Relaxed structures: GaP0.3125Sb0.6875/Ge0.875Sn0.125 on In0.35Ga0.65As(110)

Each layer is strained to the substrate's lattice, and an alloy is one quasirandom cell.

Bulk GaP0.3125Sb0.6875, strained in its (110) plane (16 Ga, 5 P and 11 Sb atoms), relaxed in r2SCAN+rVV10:
32
Lattice="8.2067 0 0 0 11.606 0 0 0 8.4252" pbc="T T T"
Ga 4.121 0.042 1.053
P 6.162 4.341 1.092
P 2.048 4.354 1.118
Ga 8.199 5.594 1.074
Sb 2.043 10.133 1.107
Sb 6.165 10.139 1.109
Ga 8.185 0.143 1.228
Ga 4.12 5.67 1.194
Ga 1.915 2.928 3.028
Sb 4.112 1.552 3.133
P 8.177 1.58 3.125
Ga 6.266 3.026 3.144
P 4.139 7.099 3.138
Sb 8.194 7.144 3.146
Ga 6.007 8.545 3.136
Ga 2.218 8.509 3.16
Ga 0.003 0.179 5.075
Ga 4.241 5.76 5.113
Sb 2.048 4.332 5.242
P 6.15 4.333 5.219
Sb 2.046 10.143 5.203
Sb 6.16 10.153 5.202
Ga 4.098 0.089 5.264
Ga 8.057 5.691 5.263
Sb 8.19 1.533 7.389
Sb 4.125 1.556 7.398
Ga 6.15 3.16 7.376
Sb 4.131 7.14 7.381
Sb 8.183 7.128 7.399
Ga 2.033 8.685 7.364
Ga 6.179 8.729 7.384
Ga 2.061 3.071 7.545

Bulk Ge0.875Sn0.125, strained in its (110) plane (28 Ge and 4 Sn atoms), relaxed in r2SCAN+rVV10:
32
Lattice="8.2067 0 0 0 11.606 0 0 0 8.1397" pbc="T T T"
Ge 6.14 4.329 1.036
Ge 4.106 5.753 1.038
Ge 2.073 10.162 1.04
Ge 0.002 11.604 1.037
Ge 4.109 0.016 1.053
Ge 2.065 4.298 1.052
Ge 8.203 5.673 1.113
Ge 6.146 10.26 1.116
Ge 4.115 1.477 3.022
Ge 8.192 1.477 3.023
Ge 2.066 2.802 2.97
Ge 6.135 2.901 3.035
Ge 8.173 7.248 3.01
Ge 4.132 7.26 3.023
Ge 2.049 8.62 2.972
Ge 6.153 8.736 3.028
Ge 8.123 5.778 4.974
Ge 6.142 10.273 4.977
Ge 4.17 0.118 5.056
Ge 8.14 0.098 5.071
Sn 2.061 4.316 5.06
Ge 6.132 4.34 5.069
Ge 4.169 5.856 5.075
Sn 2.067 10.174 5.077
Ge 6.153 2.922 7.141
Sn 0.054 7.178 7.147
Sn 6.08 8.813 7.128
Ge 4.131 1.455 7.154
Ge 8.176 1.454 7.155
Ge 2.049 2.825 7.208
Ge 4.067 7.185 7.158
Ge 2.147 8.689 7.214

A superlattice of the two layers (32 Ga, 56 Ge, 10 P, 22 Sb and 8 Sn atoms), relaxed in r2SCAN:
128
Lattice="8.2067 0 0 0 11.606 0 0 0 33.1299" pbc="T T T"
Ga 4.104 0.109 0.928
Ga 0.007 5.476 1.017
P 2.063 4.225 1.106
P 6.15 4.258 1.118
Ga 4.11 5.645 1.098
Sb 2.075 10.117 1.128
Ga 0.003 0.172 1.156
Sb 6.147 10.209 1.207
Sb 4.107 1.479 3.123
P 8.189 1.517 3.129
Ga 1.925 2.862 3.058
P 4.139 7.021 3.104
Sb 8.198 7.055 3.094
Ga 6.008 8.471 3.128
Ga 6.261 2.947 3.169
Ga 2.223 8.437 3.15
Ga 0.003 0.107 5.059
Ga 4.245 5.708 5.099
Ga 4.103 0.002 5.246
Sb 2.045 4.297 5.238
P 6.153 4.281 5.216
Sb 2.042 10.068 5.195
Sb 6.17 10.07 5.206
Ga 8.05 5.655 5.254
Sb 4.125 1.484 7.383
Sb 8.188 1.465 7.368
Ga 6.15 3.093 7.357
Sb 4.137 7.089 7.367
Sb 8.183 7.075 7.405
Ga 2.035 8.626 7.362
Ga 6.182 8.677 7.402
Ga 2.059 3.003 7.52
P 2.049 4.295 9.507
P 6.159 4.281 9.486
Ga 8.198 5.53 9.497
Sb 2.041 10.076 9.528
Ga 4.116 11.599 9.491
Ga 8.182 0.086 9.634
Ga 4.121 5.609 9.591
Sb 6.16 10.085 9.551
Ga 1.914 2.884 11.413
P 8.178 1.533 11.516
Ga 6.266 2.98 11.528
P 4.135 7.03 11.541
Sb 4.111 1.507 11.577
Sb 8.191 7.07 11.586
Ga 2.217 8.437 11.57
Ga 6.002 8.474 11.568
Ga 0.002 0.095 13.43
Ga 4.233 5.706 13.526
Sb 2.043 4.268 13.629
P 6.15 4.278 13.597
Sb 2.043 10.076 13.603
Sb 6.16 10.086 13.628
Ga 4.096 0.014 13.697
Ga 8.056 5.646 13.739
Sb 8.186 1.444 15.733
Ga 6.15 3.098 15.716
Sb 4.125 7.209 15.741
Sb 8.18 7.205 15.834
Sb 4.12 1.457 15.864
Ga 2.049 2.999 15.908
Ga 2.04 8.781 15.872
Ga 6.161 8.814 15.915
Ge 6.156 4.392 17.827
Ge 2.044 4.417 17.885
Ge 2.043 10.175 17.874
Ge 6.154 10.179 17.897
Ge 4.121 5.784 17.983
Ge 8.183 5.778 18.02
Ge 4.12 11.548 18.022
Ge 8.18 11.576 17.966
Ge 2.061 2.866 19.776
Ge 6.138 2.97 19.847
Ge 2.044 8.686 19.838
Ge 4.122 1.535 19.881
Ge 8.181 1.542 19.88
Ge 4.133 7.338 19.917
Ge 8.167 7.334 19.909
Ge 6.152 8.8 19.907
Ge 8.129 5.809 21.822
Ge 6.135 10.355 21.836
Ge 4.166 0.203 21.93
Ge 8.141 0.168 21.939
Sn 2.067 4.345 21.906
Ge 6.128 4.389 21.912
Ge 4.164 5.904 21.942
Sn 2.07 10.245 21.936
Ge 4.131 1.529 24.023
Ge 8.177 1.525 24.027
Ge 6.153 2.99 24.007
Sn 0.058 7.224 23.984
Ge 4.068 7.237 24.024
Sn 6.084 8.864 23.97
Ge 2.051 2.894 24.086
Ge 2.147 8.744 24.067
Ge 0.002 0.057 26.043
Ge 4.111 0.071 26.033
Ge 2.073 10.223 26.028
Ge 2.065 4.363 26.081
Ge 6.143 4.388 26.058
Ge 8.204 5.742 26.104
Ge 4.11 5.818 26.056
Ge 6.148 10.318 26.097
Ge 4.118 1.517 28.003
Ge 8.195 1.519 28.05
Ge 2.07 2.846 27.999
Ge 4.136 7.336 28.035
Ge 8.174 7.332 27.98
Ge 2.052 8.7 27.97
Ge 6.156 8.819 28.022
Ge 6.136 2.942 28.063
Ge 8.121 5.839 29.906
Ge 6.144 10.343 29.989
Ge 4.171 0.196 30.053
Ge 8.144 0.176 30.135
Sn 2.059 4.396 30.072
Ge 6.138 4.415 30.087
Ge 4.176 5.916 30.074
Sn 2.07 10.236 30.094
Sn 6.097 8.735 32.033
Ge 4.135 1.554 32.123
Sn 0.053 7.088 32.144
Ge 2.139 8.599 32.125
Ge 8.18 1.538 32.234
Ge 2.056 2.909 32.241
Ge 6.155 2.997 32.188
Ge 4.077 7.124 32.218
